Relaxed structures from a DFT study of K on Al's site in InAl7N8 (Cm)

They can include metastable forms and reference structures, such as a clean host or a free molecule. Learned potentials proposed many of the starting structures, and made any amorphous part.

A periodic cell (Al27In4KN32, charge -2), relaxed in DD-RSH-CAM:
64
Lattice="-5.0701 6.3149 5.4776 5.0701 6.3149 -5.4776 -5.1002 6.3149 -5.4806" pbc="T T T"
Al 0.069 11.009 -8.211
Al -2.665 9.444 -7.352
N -0.745 9.498 -7.437
K -2.408 12.631 -7.371
Al -2.664 15.817 -7.35
N -3.028 6.315 -5.475
In 5.032 6.316 -5.472
N -3.177 9.486 -5.469
In 0.003 9.483 -5.48
N 2.103 9.542 -5.521
N -3.18 15.775 -5.468
Al -0.031 6.316 -5.449
N 1.92 6.316 -5.447
Al -5.129 9.474 -5.435
Al -5.131 15.784 -5.435
N -3.114 12.63 -5.078
Al -2.557 7.903 -4.57
Al 2.495 7.972 -4.55
N -0.713 7.782 -4.536
N -5.754 10.925 -4.451
N -0.664 11.165 -4.454
N -5.756 14.335 -4.451
N -5.772 8.003 -4.442
Al -2.573 11.055 -4.446
Al -2.574 14.205 -4.447
N -5.772 17.258 -4.444
N 1.695 4.393 -2.947
N 1.694 8.239 -2.945
N -3.11 4.648 -2.784
Al -0.085 4.713 -2.772
Al -0.086 7.918 -2.772
N -3.111 7.982 -2.783
Al -5.002 7.936 -2.731
Al -5.103 11.023 -2.719
Al -0.01 11.069 -2.712
Al -5.104 14.237 -2.719
N -3.2 11.003 -2.634
N -3.201 14.258 -2.635
N -0.761 6.315 -1.995
N -5.815 9.448 -1.959
N -0.732 12.631 -1.959
N -0.608 3.12 -1.787
Al -2.485 3.163 -1.825
N -5.023 6.315 -1.784
Al -2.806 6.315 -1.827
Al -2.486 9.467 -1.824
N -0.609 9.512 -1.788
Al -7.586 12.63 -1.809
N -5.666 12.63 -1.82
Al -2.624 12.631 -1.826
In -0.019 6.316 -0.034
N -2.968 9.404 -0.043
In -5.07 9.461 -0.003
Al -4.99 6.317 0.092
N -3.059 6.314 0.122
Al -7.626 11.042 0.906
Al -2.575 10.974 0.925
N -5.782 11.164 0.941
Al -2.512 4.734 0.991
N -5.735 7.782 1.025
Al -2.514 7.896 0.99
N -3.169 4.813 2.792
N -3.169 7.817 2.792
Al -5.08 7.878 2.766

A periodic cell (Al27In4KN32, charge -1, net moment 1 μB), relaxed in DD-RSH-CAM:
64
Lattice="-5.0701 6.3149 5.4776 5.0701 6.3149 -5.4776 -5.1002 6.3149 -5.4806" pbc="T T T"
Al 0.055 11.013 -8.226
Al -2.655 9.447 -7.367
N -0.742 9.495 -7.449
Al -2.655 15.814 -7.366
K -2.455 12.631 -7.164
Al -0.029 6.316 -5.457
N 1.921 6.316 -5.454
N -3.174 9.489 -5.48
In 0.009 9.481 -5.5
N 2.107 9.527 -5.519
N -3.175 15.772 -5.479
N -3.197 12.631 -4.921
Al -2.548 7.892 -4.578
N -0.702 7.788 -4.544
Al 2.507 7.95 -4.543
N -5.762 8.002 -4.464
N -5.748 10.918 -4.459
N -0.673 11.174 -4.484
N -5.748 14.343 -4.459
N -5.762 17.259 -4.464
Al -2.545 10.957 -4.412
Al -2.545 14.304 -4.412
N 1.731 4.444 -2.922
N 1.73 8.188 -2.921
N -3.117 4.646 -2.793
Al -0.065 4.714 -2.788
Al -0.066 7.917 -2.788
N -3.118 7.984 -2.793
Al -5.016 7.933 -2.748
Al -5.113 11.024 -2.72
Al -0.012 11.074 -2.725
Al -5.113 14.237 -2.72
N -3.203 11.015 -2.65
N -3.203 14.246 -2.65
N -0.753 6.315 -2.021
N -5.813 9.451 -1.971
N -0.732 12.63 -1.973
Al -2.811 6.315 -1.858
N -0.604 3.123 -1.811
Al -2.484 3.169 -1.825
N -5.056 6.316 -1.797
Al -2.485 9.462 -1.825
N -0.605 9.508 -1.811
Al -7.588 12.63 -1.827
N -5.668 12.631 -1.831
Al -2.616 12.63 -1.81
Al -0.031 3.151 0.027
In -0.155 6.316 -0.048
N -2.964 9.419 -0.042
In -5.061 9.465 -0.023
Al -0.032 9.481 0.026
N -8.091 12.63 -0.015
In -0.028 12.631 -0.009
Al -4.959 6.316 0.072
N -3.041 6.316 0.1
Al -2.563 10.996 0.934
Al -7.618 11.054 0.899
N -5.772 11.158 0.934
Al -2.515 4.72 0.982
N -5.743 7.773 0.994
Al -2.516 7.912 0.982
N -3.174 4.806 2.772
N -3.173 7.825 2.772
Al -5.081 7.872 2.752

A periodic cell (Al27In4KN32, net moment 2 μB), relaxed in DD-RSH-CAM:
64
Lattice="-5.0701 6.3149 5.4776 5.0701 6.3149 -5.4776 -5.1002 6.3149 -5.4806" pbc="T T T"
Al 0.04 11.013 -8.217
Al -2.65 9.446 -7.357
N -0.744 9.486 -7.45
N -0.048 12.626 -7.269
K -2.517 12.748 -7.237
Al -0.033 6.306 -5.454
N -3.168 9.485 -5.469
In -0.011 9.486 -5.511
N 2.095 9.517 -5.498
N -3.17 15.766 -5.471
N 1.924 6.316 -5.445
Al -5.117 9.465 -5.446
Al -5.134 15.786 -5.441
N -3.185 12.624 -4.955
Al -2.549 7.891 -4.582
Al 2.551 7.935 -4.634
N -0.694 7.788 -4.537
N -5.755 7.99 -4.455
N -0.667 11.167 -4.474
N -5.749 14.332 -4.457
N -5.755 17.254 -4.462
N -5.746 10.908 -4.449
Al -2.538 10.961 -4.417
Al -2.539 14.286 -4.408
N 1.699 8.267 -2.959
N 1.747 4.463 -2.903
N -3.125 4.653 -2.776
Al -0.06 4.7 -2.776
Al -0.186 7.908 -2.77
N -3.101 7.968 -2.781
Al -5.002 7.919 -2.735
Al -5.106 11.021 -2.713
N -3.201 11.012 -2.652
Al -0.023 11.082 -2.72
Al -5.111 14.235 -2.719
N -3.2 14.245 -2.647
N -0.73 6.304 -2
N -5.804 9.44 -1.956
N -0.731 12.63 -1.961
N -0.606 3.119 -1.795
Al -2.489 3.171 -1.82
Al -2.793 6.304 -1.843
Al -2.491 9.469 -1.817
N -0.6 9.501 -1.814
Al -7.674 9.57 -1.816
Al -7.585 12.636 -1.824
N -5.666 12.625 -1.827
Al -2.613 12.626 -1.817
In -0.141 6.302 -0.025
N -2.96 9.42 -0.035
In -5.053 9.459 -0.002
N -8.08 12.625 -0.011
In -0.013 12.617 -0.006
Al -4.979 6.314 0.069
N -3.049 6.309 0.098
Al -2.549 10.988 0.939
Al -7.613 11.057 0.921
N -5.766 11.152 0.948
Al -2.51 4.723 0.979
N -5.742 7.773 1.002
Al -2.518 7.906 0.985
N -3.177 4.785 2.771
N -3.176 7.823 2.774
Al -5.083 7.869 2.756

A periodic cell (Al27In4KN32, charge +2), relaxed in DD-RSH-CAM:
64
Lattice="-5.0701 6.3149 5.4776 5.0701 6.3149 -5.4776 -5.1002 6.3149 -5.4806" pbc="T T T"
Al 0.056 11.018 -8.208
N -0.747 9.503 -7.432
Al -2.669 15.897 -7.432
Al -2.576 9.311 -7.139
K -2.195 13.308 -6.713
N -3.539 11.565 -6.146
Al -0.012 6.315 -5.469
In -5.05 6.354 -5.502
In 0.027 9.475 -5.467
N 2.111 9.53 -5.488
Al -5.084 15.809 -5.472
N -3.139 15.801 -5.503
N -3.18 9.217 -5.375
Al -5.136 9.408 -5.416
Al -2.492 7.771 -4.496
N -0.658 7.766 -4.538
Al 2.508 7.948 -4.514
Al -2.567 10.764 -4.531
N -5.723 10.918 -4.481
N -0.74 11.189 -4.516
N -5.688 14.365 -4.465
N -5.736 17.283 -4.467
N -5.785 7.965 -4.45
Al -2.431 14.669 -4.243
N 1.713 8.195 -2.909
N -3.092 4.613 -2.808
Al -4.992 7.943 -2.772
Al -0.076 7.931 -2.776
N -3.128 7.988 -2.759
N -3.187 11.049 -2.766
Al -0.305 4.811 -2.668
Al -5.102 11.032 -2.746
Al -0.042 11.095 -2.748
Al -5.109 14.242 -2.712
N -3.202 14.252 -2.668
N -0.909 6.402 -2.019
N -5.818 9.458 -1.984
N -0.71 12.652 -1.969
Al -2.479 9.469 -1.873
Al -2.586 12.645 -1.9
N -0.603 3.129 -1.812
Al -2.495 3.179 -1.761
N 1.503 4.691 -1.766
N -4.998 6.308 -1.789
Al -2.878 6.34 -1.832
N -0.607 9.544 -1.8
Al -7.57 12.644 -1.846
N -5.654 12.633 -1.844
In -0.268 6.346 -0.077
In -5.05 9.473 -0.058
N -2.958 9.475 -0.02
N -8.035 12.584 -0.028
N -3.137 12.647 -0.032
Al -4.923 6.292 0.092
N -3.026 6.351 0.144
Al -2.374 11.091 0.545
Al -7.566 11.082 0.897
Al -2.5 4.73 0.984
N -5.774 7.781 0.991
Al -2.479 7.953 0.993
N -5.675 11.145 0.995
N -3.197 4.857 2.739
Al -5.067 7.883 2.759
N -3.163 7.913 2.762

A periodic cell (Al27In4KN32, charge +1, net moment 1 μB), relaxed in DD-RSH-CAM:
64
Lattice="-5.0701 6.3149 5.4776 5.0701 6.3149 -5.4776 -5.1002 6.3149 -5.4806" pbc="T T T"
Al 0.056 11.031 -8.206
N -0.735 9.498 -7.438
Al -2.601 9.373 -7.292
K -2.581 12.63 -7.311
N -0.114 12.63 -7.265
Al -0.04 6.315 -5.454
N -3.165 9.49 -5.467
In 0 9.489 -5.493
N 2.1 9.515 -5.496
N -3.164 15.771 -5.467
N 1.925 6.315 -5.437
Al -5.121 9.467 -5.44
Al -5.12 15.793 -5.44
N -3.163 12.63 -4.985
Al -2.551 7.886 -4.566
Al 2.564 7.94 -4.632
N -0.696 7.791 -4.526
N -5.747 7.992 -4.456
N -5.748 10.914 -4.453
N -0.664 11.168 -4.47
N -5.748 14.347 -4.453
N -5.747 17.268 -4.456
Al -2.529 10.972 -4.412
Al -2.529 14.288 -4.413
N 1.713 4.375 -2.95
N 1.713 8.255 -2.949
N -3.103 4.669 -2.766
Al -0.176 4.706 -2.766
Al -0.176 7.925 -2.766
N -3.103 7.961 -2.766
Al -5.014 7.915 -2.728
Al -5.107 11.025 -2.716
N -3.201 11.015 -2.652
Al -0.024 11.084 -2.718
Al -5.107 14.236 -2.716
N -3.201 14.246 -2.652
N -0.704 6.315 -1.984
N -5.805 9.448 -1.961
N -0.735 12.63 -1.956
N -0.605 3.128 -1.804
Al -2.499 3.16 -1.816
Al -2.74 6.315 -1.838
Al -2.499 9.47 -1.817
N -0.606 9.502 -1.803
Al -7.672 9.572 -1.815
Al -7.583 12.63 -1.83
N -5.667 12.63 -1.825
Al -2.614 12.63 -1.825
In -0.129 6.315 0.002
N -2.97 9.431 -0.019
In -5.07 9.457 -0.016
N -8.071 12.631 -0.016
Al -4.989 6.315 0.064
N -3.047 6.315 0.086
Al -2.506 11.005 0.845
Al -7.621 11.06 0.912
Al -2.514 4.727 0.979
N -5.734 7.778 1.007
Al -2.514 7.904 0.979
N -5.766 11.154 0.952
N -3.179 4.787 2.771
N -3.18 7.844 2.771
Al -5.094 7.861 2.76
In -5.068 6.315 5.467
